Relaxed structures from a DFT study of an O vacancy holding one H in amorphous In-Ga-Zn oxide (In:Ga:Zn = 3:1:1)

They can include metastable forms and reference structures, such as a clean host or a free molecule. Learned potentials proposed many of the starting structures, and made any amorphous part.

A periodic cell (Ga14HIn42O97Zn14, charge +1), relaxed in r2SCAN:
168
Lattice="12.9744 0 0 0 12.9744 0 0 0 12.9744" pbc="T T T"
O 8.961 6.648 0.038
Ga 11.949 4.284 0.053
O 3.064 7.897 0.166
O 1.571 0.824 0.312
In 3.368 1.924 0.479
O 4.6 0.315 0.626
O 11.875 2.444 0.625
O 5.17 3.206 0.628
O 10.063 4.23 0.593
In 1.364 6.732 0.631
O 8.003 1.486 0.77
In 10.525 11.746 0.777
O 0.212 5.052 1.142
O 12.39 10.658 1.093
Zn 5.044 5.14 1.241
O 5.913 7.457 1.198
In 1.011 12.058 1.189
In 9.918 2.194 1.305
In 6.32 9.642 1.405
O 2.495 10.696 1.465
O 11.291 7.584 1.643
Zn 8.958 5.407 1.671
O 6.929 5.021 1.847
O 3.292 5.714 1.841
In 6.931 2.92 1.854
Zn 4 7.559 1.892
O 9.48 10.475 2.074
O 10.303 0.281 2.258
O 6.764 11.577 2.269
O 2.957 2.254 2.453
Zn 12.167 6.075 2.517
In 12.643 9.071 2.525
In 5.305 12.94 2.478
O 0.875 7.368 2.636
O 4.445 9.259 2.686
O 8.867 3.138 2.894
Zn 6.937 6.826 2.915
In 2.569 4.143 3.097
O 8.944 6.635 3.133
O 0.465 12.784 3.096
O 7.172 8.888 3.205
In 8.615 12.036 3.204
O 5.917 1.758 3.268
Ga 3.108 10.468 3.26
H 1.088 5.078 3.465
In 9.273 8.865 3.501
O 3.614 12.316 3.543
Zn 11.659 0.462 3.671
O 1.281 10.061 3.842
In 2.09 0.917 3.855
O 11.452 5.037 3.952
O 11.319 8.964 4.097
O 4.343 4.186 4.289
Zn 5.421 8.81 4.393
O 1.271 2.697 4.539
Zn 1.411 6.386 4.475
O 8.427 0.526 4.684
Ga 5.105 2.562 4.7
O 6.061 6.89 4.702
In 9.169 2.466 4.834
O 8.968 10.648 4.81
O 11.254 1.957 4.908
In 9.815 5.895 4.894
O 3.126 7.163 4.946
Ga 0.379 11.354 4.919
O 11.633 11.99 4.981
In 12.507 3.716 5.138
O 3.797 10.076 5.111
O 3.702 1.563 5.356
O 9.196 7.833 5.537
Zn 4.184 12.592 5.492
In 4.506 5.795 5.633
O 1.608 12.574 5.584
O 8.705 4.359 5.757
In 2.11 8.895 5.762
Zn 7.378 10.655 5.826
O 6.51 2.58 5.92
O 0.518 7.479 5.893
O 5.984 12.035 5.891
O 1.154 4.842 5.985
In 11.553 8.302 6.01
O 6.286 9.141 6.305
In 2.299 3.008 6.394
In 7.371 7.359 6.415
O 0.422 10.13 6.38
In 10.252 11.323 6.389
In 7.393 0.584 6.539
O 11.149 6.271 6.636
Ga 7.214 4.047 6.787
In 11.39 1.356 7.108
O 9.251 1.784 7.093
O 3.7 4.403 7.055
O 6.183 5.599 7.079
In 4.742 10.317 7.12
O 12.174 3.257 7.182
Zn 0.208 5.984 7.173
O 8.378 11.704 7.28
O 3.719 12.195 7.436
Ga 1.925 12.729 7.388
O 10.873 9.594 7.506
O 3.191 9.021 7.574
O 1.578 1.531 7.665
O 11.455 12.388 7.846
O 8.23 6.804 8.275
In 12.804 10.306 8.363
O 6.62 0.798 8.497
In 10.233 6.216 8.507
O 7.358 3.559 8.577
Ga 3.444 4.872 8.783
O 1.334 11.693 8.815
O 4.2 1.805 8.971
O 12.692 5.678 8.978
O 5.751 10.74 8.985
Ga 2.571 8.399 9.132
In 9.204 2.421 9.192
Ga 5.876 2.543 9.249
In 4.833 12.786 9.185
In 12.296 3.654 9.258
In 6.674 5.795 9.312
O 3.231 6.63 9.271
O 0.758 8.578 9.308
In 7.714 11.829 9.255
O 11.357 1.766 9.352
Zn 2.366 1.976 9.449
O 1.942 3.917 9.389
Zn 10.094 9.312 9.36
O 10.2 4.382 9.489
O 5.003 4.411 9.721
O 10.847 7.655 9.833
O 9.053 0.314 9.918
In 11.055 12.728 10.034
O 8.473 10.04 10.068
O 11.589 10.653 10.071
O 1.114 0.943 10.492
Ga 1.806 12.223 10.546
In 12.773 7.03 10.55
O 5.88 7.495 10.552
O 3.519 9.009 10.63
In 5.794 9.575 10.761
O 3.611 12.212 10.763
O 6.5 12.451 10.953
O 6.167 2.364 11.073
O 7.552 5.34 11.106
Ga 1.752 4.215 11.226
O 9.119 2.617 11.294
In 3.814 6.922 11.329
O 0.005 3.559 11.412
In 9.428 4.706 11.551
O 1.757 5.993 11.589
In 7.845 0.949 11.741
Ga 5.102 3.74 11.723
O 3.178 3.217 11.812
O 11.381 5.867 11.947
In 12.38 10.04 11.932
Ga 8.792 10.099 11.918
O 1.287 11.035 11.876
In 12.928 1.449 12.147
O 11.751 12.649 12.09
Zn 5.035 12.223 12.164
O 5.031 5.536 12.268
O 0.092 8.114 12.343
O 10.404 9.23 12.315
In 6.967 6.908 12.406
O 7.312 9.152 12.447
O 8.968 11.854 12.401
In 2.953 9.895 12.551
O 5.006 10.308 12.648
Ga 10.64 7.44 12.914

A periodic cell (Ga14HIn42O97Zn14, charge +1), relaxed in HSE06:
168
Lattice="12.9744 0 0 0 12.9744 0 0 0 12.9744" pbc="T T T"
Ga 11.934 4.286 0.034
O 8.949 6.685 0.058
O 3.032 7.898 0.169
O 1.556 0.814 0.331
In 3.354 1.916 0.497
O 4.588 0.316 0.629
O 11.848 2.446 0.59
O 5.168 3.198 0.637
O 10.046 4.233 0.575
In 1.317 6.755 0.614
O 8.016 1.523 0.742
In 10.525 11.742 0.79
O 0.183 5.071 1.118
O 12.394 10.659 1.095
Zn 5.069 5.145 1.221
O 5.922 7.462 1.177
In 1.013 12.054 1.218
In 9.92 2.198 1.313
In 6.317 9.643 1.401
O 2.495 10.701 1.468
Zn 8.938 5.427 1.647
O 11.316 7.589 1.617
O 3.33 5.714 1.85
In 6.931 2.914 1.851
O 6.934 5.006 1.87
Zn 3.999 7.564 1.874
O 9.505 10.48 2.109
O 10.303 0.279 2.258
O 6.765 11.577 2.274
O 2.925 2.272 2.453
Zn 12.158 6.071 2.517
In 12.629 9.068 2.541
In 5.302 12.929 2.467
O 0.862 7.369 2.628
O 4.445 9.264 2.681
O 8.865 3.103 2.895
Zn 6.942 6.829 2.916
In 2.601 4.166 3.088
O 8.954 6.635 3.137
O 0.48 12.806 3.099
O 5.904 1.751 3.247
O 7.175 8.888 3.188
In 8.614 12.02 3.22
Ga 3.105 10.466 3.266
H 1.112 5.06 3.446
In 9.261 8.865 3.518
O 3.625 12.314 3.543
Zn 11.659 0.439 3.682
O 1.272 10.068 3.834
In 2.097 0.93 3.862
O 11.464 5.045 3.978
O 11.303 8.912 4.099
O 4.345 4.178 4.303
Zn 5.42 8.818 4.391
Zn 1.387 6.388 4.504
O 1.264 2.687 4.56
O 8.422 0.513 4.692
Ga 5.112 2.552 4.692
O 6.042 6.9 4.7
In 9.162 2.445 4.826
O 8.97 10.642 4.831
O 11.24 1.949 4.918
In 9.802 5.873 4.887
Ga 0.409 11.355 4.936
O 3.106 7.148 4.987
O 11.651 11.949 4.974
In 12.504 3.697 5.14
O 3.791 10.062 5.114
O 3.709 1.565 5.347
O 9.174 7.799 5.542
Zn 4.188 12.595 5.497
In 4.502 5.789 5.628
O 1.622 12.595 5.581
O 8.698 4.337 5.737
In 2.122 8.882 5.79
O 6.513 2.564 5.91
O 0.493 7.504 5.92
Zn 7.391 10.659 5.871
O 5.986 12.032 5.915
O 1.123 4.844 5.975
In 11.514 8.268 6.01
O 6.289 9.142 6.313
In 2.294 3.019 6.385
In 7.344 7.351 6.405
O 0.517 10.171 6.408
In 10.267 11.329 6.391
In 7.396 0.576 6.548
O 11.116 6.263 6.653
Ga 7.212 4.032 6.778
In 11.361 1.376 7.116
O 9.238 1.792 7.098
O 3.666 4.424 7.052
O 6.177 5.58 7.053
In 4.747 10.312 7.126
O 12.182 3.245 7.186
Zn 0.185 5.98 7.177
O 8.398 11.713 7.296
O 3.722 12.178 7.441
Ga 1.935 12.733 7.385
O 10.923 9.61 7.478
O 3.223 9.002 7.589
O 1.626 1.539 7.662
O 11.433 12.421 7.833
O 8.187 6.791 8.259
In 12.851 10.282 8.362
O 6.625 0.786 8.499
In 10.173 6.212 8.497
O 7.353 3.549 8.565
Ga 3.449 4.87 8.788
O 1.323 11.72 8.818
O 4.22 1.792 8.998
O 12.732 5.653 8.996
O 5.756 10.736 9.001
Ga 2.593 8.379 9.142
In 9.197 2.417 9.184
In 4.839 12.781 9.175
Ga 5.883 2.543 9.26
In 12.269 3.66 9.259
In 6.652 5.795 9.314
O 3.245 6.62 9.299
O 0.78 8.56 9.292
In 7.719 11.837 9.268
O 11.346 1.774 9.355
Zn 2.376 1.978 9.45
O 1.973 3.913 9.412
Zn 10.139 9.339 9.35
O 10.192 4.388 9.47
O 5.014 4.41 9.708
O 10.854 7.65 9.765
O 9.063 0.313 9.93
In 11.06 12.728 10.019
O 8.528 10.076 10.055
O 11.634 10.662 10.054
O 1.139 0.943 10.52
In 12.748 7.034 10.521
Ga 1.814 12.22 10.549
O 5.865 7.504 10.559
O 3.514 8.994 10.651
O 3.62 12.201 10.743
In 5.744 9.572 10.764
O 6.514 12.474 10.961
O 6.172 2.386 11.079
O 7.601 5.419 11.076
Ga 1.746 4.213 11.233
O 9.09 2.635 11.258
O 0.002 3.554 11.408
In 3.804 6.908 11.354
In 9.424 4.698 11.537
O 1.769 5.983 11.613
In 7.847 0.966 11.733
Ga 5.078 3.723 11.74
O 3.167 3.215 11.845
O 11.348 5.871 11.927
Ga 8.796 10.111 11.903
In 12.384 10.052 11.932
O 1.297 11.02 11.868
O 11.748 12.648 12.072
In 12.93 1.436 12.152
O 5.049 5.526 12.246
Zn 5.031 12.233 12.154
O 0.079 8.113 12.297
O 10.409 9.232 12.289
In 6.98 6.949 12.383
O 7.299 9.183 12.424
O 8.979 11.848 12.426
In 2.948 9.893 12.566
O 4.992 10.313 12.647
Ga 10.632 7.448 12.908

A periodic cell (Ga14HIn42O97Zn14, charge -1), relaxed in r2SCAN:
168
Lattice="12.9744 0 0 0 12.9744 0 0 0 12.9744" pbc="T T T"
Ga 11.972 4.265 0.068
O 3.035 7.93 0.073
O 1.573 0.812 0.325
O 4.565 0.401 0.606
In 3.315 2.023 0.584
O 5.187 3.207 0.621
O 10.079 4.232 0.61
In 1.381 6.726 0.59
O 8.02 1.524 0.696
O 11.893 2.439 0.664
In 10.47 11.746 0.776
O 12.347 10.683 1.109
O 0.227 5.057 1.163
O 5.952 7.513 1.208
In 0.981 12.073 1.241
In 9.923 2.204 1.325
Zn 5.006 5.115 1.276
In 6.345 9.655 1.431
O 2.429 10.658 1.387
Zn 9.004 5.481 1.621
O 11.285 7.537 1.658
In 6.961 2.95 1.8
O 6.947 5.05 1.788
O 3.312 5.794 1.841
Zn 4.02 7.621 1.774
O 9.49 10.46 2.129
O 6.779 11.612 2.241
O 10.276 0.277 2.267
In 5.279 12.931 2.435
O 2.767 2.434 2.514
In 12.553 9.079 2.512
Zn 12.173 6.034 2.559
O 0.871 7.436 2.553
O 4.414 9.301 2.675
O 8.828 3.081 2.913
Zn 6.924 6.828 2.909
O 8.925 6.654 3.106
O 0.435 12.852 3.146
O 5.888 1.776 3.161
Ga 3.051 10.491 3.174
In 8.608 12.029 3.239
In 2.354 4.321 3.273
O 7.125 8.911 3.259
O 3.514 12.349 3.377
In 9.234 8.841 3.567
Zn 11.591 0.48 3.713
O 1.228 10.097 3.801
In 2.065 1.006 3.913
O 11.362 4.948 3.895
O 11.315 8.861 4.15
Zn 1.632 6.6 4.172
Zn 5.26 8.677 4.382
O 4.19 4.031 4.633
O 8.422 0.493 4.72
Ga 5.176 2.483 4.673
O 6.019 6.766 4.655
O 3.332 7.482 4.804
O 8.96 10.631 4.835
O 11.18 1.972 4.937
In 9.048 2.493 4.893
O 1.345 2.748 4.87
In 9.791 5.923 4.885
Ga 0.355 11.381 4.902
O 11.6 11.982 5.006
O 3.724 10.295 5.108
In 12.453 3.701 5.213
O 3.831 1.362 5.275
Zn 4.133 12.361 5.382
O 9.034 7.817 5.518
In 4.351 5.856 5.635
O 1.622 12.537 5.599
O 6.667 2.54 5.775
O 8.614 4.429 5.794
H 0.446 5.058 5.802
In 2.149 9.003 5.763
Zn 7.342 10.544 5.79
O 5.982 11.947 5.85
O 0.764 7.4 5.865
In 11.805 8.255 6.043
O 6.18 9.066 6.257
In 7.264 7.267 6.385
O 0.361 10.083 6.352
In 10.223 11.252 6.417
In 2.778 2.899 6.456
O 11.108 6.336 6.542
In 7.34 0.51 6.557
Ga 7.064 4.055 6.777
O 2.718 5.117 6.923
In 11.311 1.319 7.136
O 9.194 1.771 7.111
O 5.982 5.594 7.084
O 12.182 3.163 7.222
Zn 0.813 5.858 7.175
In 4.784 10.325 7.163
O 8.331 11.641 7.305
Ga 1.995 12.714 7.394
O 10.903 9.528 7.495
O 3.773 12.18 7.498
O 3.207 9.05 7.571
O 1.745 1.514 7.654
O 4.435 3.307 7.714
O 11.392 12.35 7.874
O 8.163 6.709 8.226
O 6.418 0.809 8.426
In 10.211 6.231 8.381
In 12.774 10.343 8.374
O 7.258 3.583 8.553
Ga 3.481 4.786 8.646
O 12.811 5.67 8.834
O 1.345 11.67 8.79
O 5.781 10.692 9.038
Ga 5.581 2.538 9.107
Ga 2.586 8.365 9.111
In 9.13 2.511 9.157
In 12.293 3.666 9.241
O 3.185 6.599 9.25
In 6.656 5.72 9.341
O 0.767 8.606 9.301
Zn 10.111 9.277 9.348
In 7.693 11.814 9.292
In 4.79 12.663 9.34
O 11.295 1.767 9.36
O 1.948 3.87 9.397
O 10.221 4.427 9.421
Zn 2.288 1.938 9.476
O 4.091 1.54 9.78
O 10.845 7.595 9.791
O 8.956 0.372 9.901
O 4.894 4.593 9.898
O 8.496 10.02 10.046
O 11.544 10.674 10.077
In 10.963 12.76 10.087
O 1.016 0.857 10.488
In 12.798 6.985 10.456
O 5.908 7.466 10.558
O 3.562 8.968 10.592
Ga 1.766 12.174 10.551
In 5.788 9.52 10.808
O 6.235 2.535 10.947
O 3.537 11.861 10.883
O 6.455 12.495 10.97
O 7.591 5.346 11.121
Ga 1.747 4.229 11.198
O 9.17 2.676 11.258
In 3.844 6.848 11.26
O 0.005 3.53 11.408
In 9.482 4.754 11.528
O 1.698 6.018 11.542
In 7.732 1.131 11.652
Ga 5.087 3.778 11.714
O 11.423 5.792 11.903
In 12.331 10.024 11.932
Ga 8.798 10.058 11.897
O 1.192 10.988 11.857
O 3.143 3.354 11.967
O 11.686 12.685 12.119
In 12.92 1.437 12.166
Zn 5.014 12.226 12.218
O 5.074 5.58 12.347
O 12.878 8.033 12.326
O 10.399 9.215 12.321
In 6.989 6.88 12.431
O 7.32 9.132 12.442
In 2.966 9.95 12.44
O 8.971 11.808 12.357
O 5.034 10.308 12.696
O 9.043 6.666 12.949
Ga 10.771 7.424 12.871

A periodic cell (Ga14HIn42O97Zn14, charge -1), relaxed in HSE06:
168
Lattice="12.9744 0 0 0 12.9744 0 0 0 12.9744" pbc="T T T"
Ga 11.954 4.265 0.048
O 3.016 7.928 0.073
O 1.55 0.81 0.353
O 4.543 0.393 0.612
In 3.303 2.017 0.598
O 11.863 2.44 0.628
O 5.182 3.196 0.617
O 10.063 4.232 0.594
In 1.362 6.728 0.585
O 8.024 1.562 0.662
In 10.477 11.744 0.795
O 0.199 5.07 1.136
O 12.355 10.681 1.107
O 5.959 7.512 1.19
In 9.916 2.204 1.321
Zn 5.014 5.111 1.257
In 0.982 12.074 1.272
In 6.336 9.652 1.427
O 2.435 10.677 1.391
Zn 8.976 5.482 1.611
O 11.302 7.536 1.636
In 6.953 2.94 1.799
O 6.94 5.03 1.816
O 3.322 5.788 1.833
Zn 4.02 7.614 1.761
O 9.534 10.467 2.178
O 10.276 0.28 2.268
O 6.781 11.609 2.252
In 5.28 12.923 2.423
O 2.75 2.433 2.518
O 0.863 7.444 2.542
In 12.535 9.071 2.517
Zn 12.167 6.023 2.555
O 4.41 9.298 2.67
O 8.821 3.046 2.908
Zn 6.934 6.835 2.91
O 8.939 6.651 3.11
O 5.881 1.765 3.15
O 7.136 8.912 3.233
Ga 3.05 10.489 3.179
O 0.45 12.866 3.158
In 2.364 4.324 3.271
In 8.609 12.012 3.257
O 3.536 12.34 3.388
In 9.226 8.84 3.593
Zn 11.591 0.465 3.728
O 1.224 10.102 3.794
In 2.075 1.007 3.925
O 11.375 4.954 3.926
Zn 1.618 6.599 4.174
O 11.31 8.816 4.154
Zn 5.243 8.687 4.389
O 4.204 4.023 4.623
O 5.994 6.788 4.646
O 8.426 0.483 4.73
Ga 5.181 2.473 4.668
O 3.319 7.47 4.828
In 9.051 2.48 4.883
O 1.345 2.725 4.896
In 9.79 5.92 4.889
O 8.962 10.628 4.863
Ga 0.375 11.374 4.915
O 11.176 1.97 4.952
O 11.616 11.955 5.007
O 3.725 10.275 5.113
In 12.466 3.69 5.222
O 3.836 1.36 5.272
Zn 4.14 12.353 5.39
O 8.998 7.792 5.515
In 4.347 5.84 5.617
O 1.64 12.53 5.604
O 6.668 2.529 5.769
O 8.616 4.413 5.771
H 0.457 5.063 5.777
In 2.163 8.988 5.785
Zn 7.356 10.553 5.844
O 0.762 7.406 5.885
O 5.987 11.947 5.881
In 11.818 8.252 6.048
O 6.182 9.073 6.274
In 7.232 7.264 6.372
O 0.395 10.081 6.361
In 10.236 11.266 6.426
In 2.786 2.89 6.459
In 7.346 0.51 6.566
O 11.08 6.361 6.559
Ga 7.069 4.047 6.762
O 2.727 5.107 6.92
O 5.979 5.579 7.047
In 11.291 1.342 7.149
O 9.188 1.783 7.117
O 12.194 3.16 7.229
Zn 0.819 5.844 7.18
In 4.791 10.322 7.182
O 8.347 11.659 7.327
Ga 2.008 12.711 7.397
O 10.936 9.549 7.48
O 3.779 12.161 7.511
O 3.219 9.053 7.587
O 1.781 1.506 7.66
O 4.434 3.304 7.707
O 11.375 12.382 7.869
O 8.119 6.707 8.211
O 6.429 0.813 8.426
In 10.151 6.244 8.371
In 12.803 10.326 8.376
O 7.257 3.59 8.538
Ga 3.482 4.782 8.644
O 1.335 11.682 8.788
O 12.853 5.649 8.86
In 9.123 2.521 9.146
Ga 5.579 2.551 9.098
Ga 2.596 8.353 9.119
O 5.792 10.694 9.059
In 12.26 3.681 9.242
In 6.638 5.718 9.336
O 3.197 6.596 9.263
O 0.778 8.591 9.283
Zn 10.147 9.301 9.347
In 7.702 11.825 9.312
In 4.806 12.673 9.333
O 11.283 1.781 9.364
O 1.979 3.865 9.412
O 10.21 4.444 9.398
Zn 2.299 1.936 9.485
O 10.852 7.595 9.74
O 4.108 1.539 9.77
O 8.963 0.377 9.922
O 4.902 4.588 9.88
O 8.538 10.052 10.043
O 11.581 10.687 10.07
In 10.965 12.767 10.08
In 12.782 6.989 10.439
O 1.042 0.851 10.514
O 5.887 7.477 10.563
O 3.55 8.963 10.609
Ga 1.772 12.163 10.55
In 5.748 9.52 10.814
O 6.228 2.56 10.939
O 3.546 11.867 10.859
O 6.461 12.525 10.975
O 7.624 5.416 11.087
O 9.137 2.71 11.22
Ga 1.741 4.227 11.198
In 3.831 6.844 11.273
O 0 3.528 11.399
In 9.472 4.76 11.52
In 7.713 1.175 11.631
O 1.708 6.008 11.556
Ga 5.058 3.768 11.714
O 1.203 10.965 11.842
O 11.393 5.797 11.887
In 12.336 10.021 11.934
Ga 8.804 10.053 11.893
O 3.129 3.34 11.979
O 11.679 12.693 12.105
In 12.922 1.429 12.169
Zn 5.002 12.236 12.205
O 5.079 5.573 12.324
O 12.887 8.032 12.289
O 10.407 9.198 12.294
In 6.987 6.909 12.408
O 7.305 9.15 12.423
O 8.985 11.777 12.399
In 2.957 9.942 12.458
O 5.02 10.313 12.696
Ga 10.753 7.418 12.869
O 9.023 6.681 12.963

A periodic cell (Ga14HIn42O97Zn14, charge +1), relaxed in r2SCAN:
168
Lattice="12.9744 0 0 0 12.9744 0 0 0 12.9744" pbc="T T T"
Ga 11.967 4.278 0.088
O 8.947 6.619 0.063
O 3.113 7.881 0.131
O 1.558 0.83 0.357
O 4.526 0.321 0.641
In 3.325 1.973 0.58
O 5.157 3.188 0.647
O 10.073 4.216 0.602
In 1.428 6.691 0.613
O 11.882 2.439 0.661
O 8.003 1.483 0.775
In 10.516 11.75 0.785
O 12.388 10.68 1.098
O 0.237 5.042 1.184
O 5.94 7.465 1.201
In 1.03 12.056 1.221
In 9.919 2.184 1.321
Zn 5.011 5.107 1.27
In 6.338 9.639 1.402
O 2.461 10.635 1.471
Zn 8.958 5.365 1.698
O 11.314 7.561 1.654
O 6.924 5.012 1.827
O 3.281 5.755 1.823
In 6.929 2.913 1.862
Zn 4.041 7.571 1.858
O 9.5 10.468 2.094
O 10.305 0.276 2.276
O 6.779 11.567 2.257
O 2.819 2.378 2.518
Zn 12.195 6.062 2.542
In 12.633 9.086 2.491
In 5.299 12.903 2.456
O 0.908 7.417 2.56
O 4.457 9.259 2.704
O 8.871 3.142 2.905
Zn 6.972 6.817 2.9
O 8.982 6.605 3.147
O 0.473 12.769 3.142
O 5.926 1.712 3.244
In 2.45 4.277 3.248
O 7.191 8.88 3.199
In 8.618 12.024 3.217
Ga 3.1 10.454 3.256
In 9.282 8.852 3.519
O 3.578 12.318 3.496
Zn 11.651 0.441 3.696
In 2.083 0.945 3.879
O 1.281 10.033 3.856
O 11.553 5.061 4.039
O 11.339 8.948 4.083
O 4.453 4.17 4.23
Zn 1.574 6.536 4.17
Zn 5.423 8.775 4.395
O 8.439 0.512 4.694
Ga 5.147 2.54 4.676
O 6.128 6.876 4.689
In 9.172 2.456 4.848
O 1.294 2.653 4.782
O 8.971 10.634 4.823
O 11.256 1.938 4.924
In 9.865 5.903 4.922
Ga 0.383 11.335 4.919
O 3.241 7.222 4.967
O 11.637 11.967 5.01
O 3.784 10.143 5.127
In 12.527 3.683 5.222
O 3.774 1.494 5.353
O 9.214 7.829 5.535
Zn 4.152 12.466 5.455
In 4.586 5.757 5.573
O 1.632 12.518 5.614
O 8.758 4.357 5.783
O 0.606 7.371 5.801
In 2.137 8.889 5.777
Zn 7.372 10.64 5.824
O 6.561 2.569 5.896
H 1.76 5.147 5.893
O 5.984 12.015 5.896
In 11.656 8.338 5.991
O 6.278 9.118 6.294
In 7.397 7.353 6.414
O 0.372 10.045 6.37
In 10.242 11.3 6.41
In 7.386 0.565 6.543
In 2.481 2.781 6.546
O 1.141 4.669 6.468
O 11.18 6.344 6.688
Ga 7.246 4.037 6.784
O 3.722 4.388 7.018
In 11.368 1.325 7.128
O 9.236 1.756 7.11
O 6.21 5.586 7.069
O 12.042 3.263 7.213
In 4.765 10.297 7.15
Zn 0.167 6.149 7.274
O 8.369 11.684 7.294
Ga 1.925 12.643 7.424
O 10.867 9.565 7.515
O 3.727 12.167 7.453
O 3.187 9.035 7.585
O 1.55 1.427 7.766
O 11.454 12.359 7.871
O 8.231 6.815 8.288
In 12.776 10.274 8.38
O 6.614 0.8 8.503
In 10.225 6.22 8.54
O 7.359 3.555 8.578
Ga 3.437 4.856 8.757
O 1.337 11.607 8.842
O 4.18 1.837 8.876
O 12.686 5.665 9.042
O 5.759 10.736 9.004
Ga 2.561 8.383 9.129
In 9.198 2.414 9.202
Ga 5.862 2.558 9.238
O 3.229 6.615 9.246
O 0.736 8.506 9.242
In 4.835 12.802 9.172
In 12.286 3.641 9.273
In 6.673 5.788 9.307
In 7.71 11.82 9.272
O 11.349 1.75 9.374
O 1.957 3.878 9.391
Zn 10.084 9.292 9.363
Zn 2.385 1.935 9.544
O 10.193 4.38 9.515
O 4.995 4.41 9.709
O 9.046 0.304 9.933
O 10.836 7.647 9.88
O 8.478 10.032 10.078
O 11.584 10.635 10.099
In 11.048 12.715 10.058
O 1.085 0.909 10.521
In 12.766 7.026 10.595
O 5.875 7.487 10.556
O 3.508 9.005 10.614
Ga 1.794 12.199 10.557
O 3.601 12.267 10.742
In 5.79 9.573 10.78
O 6.484 12.452 10.967
O 6.13 2.347 11.062
O 7.564 5.344 11.096
Ga 1.755 4.194 11.222
O 9.097 2.61 11.301
In 3.834 6.9 11.302
O 0.007 3.548 11.435
In 9.429 4.694 11.569
O 1.776 5.971 11.578
In 7.832 0.941 11.748
Ga 5.079 3.712 11.741
O 3.164 3.172 11.819
Ga 8.799 10.081 11.925
O 1.289 11.029 11.894
O 11.394 5.871 11.992
In 12.379 10.031 11.957
O 11.735 12.649 12.107
In 12.921 1.438 12.178
Zn 4.996 12.254 12.164
O 5.03 5.508 12.277
O 0.179 8.136 12.343
O 10.407 9.208 12.348
In 6.958 6.881 12.413
O 7.308 9.143 12.444
O 8.962 11.837 12.408
In 2.942 9.868 12.547
O 4.992 10.328 12.648
Ga 10.611 7.417 12.947
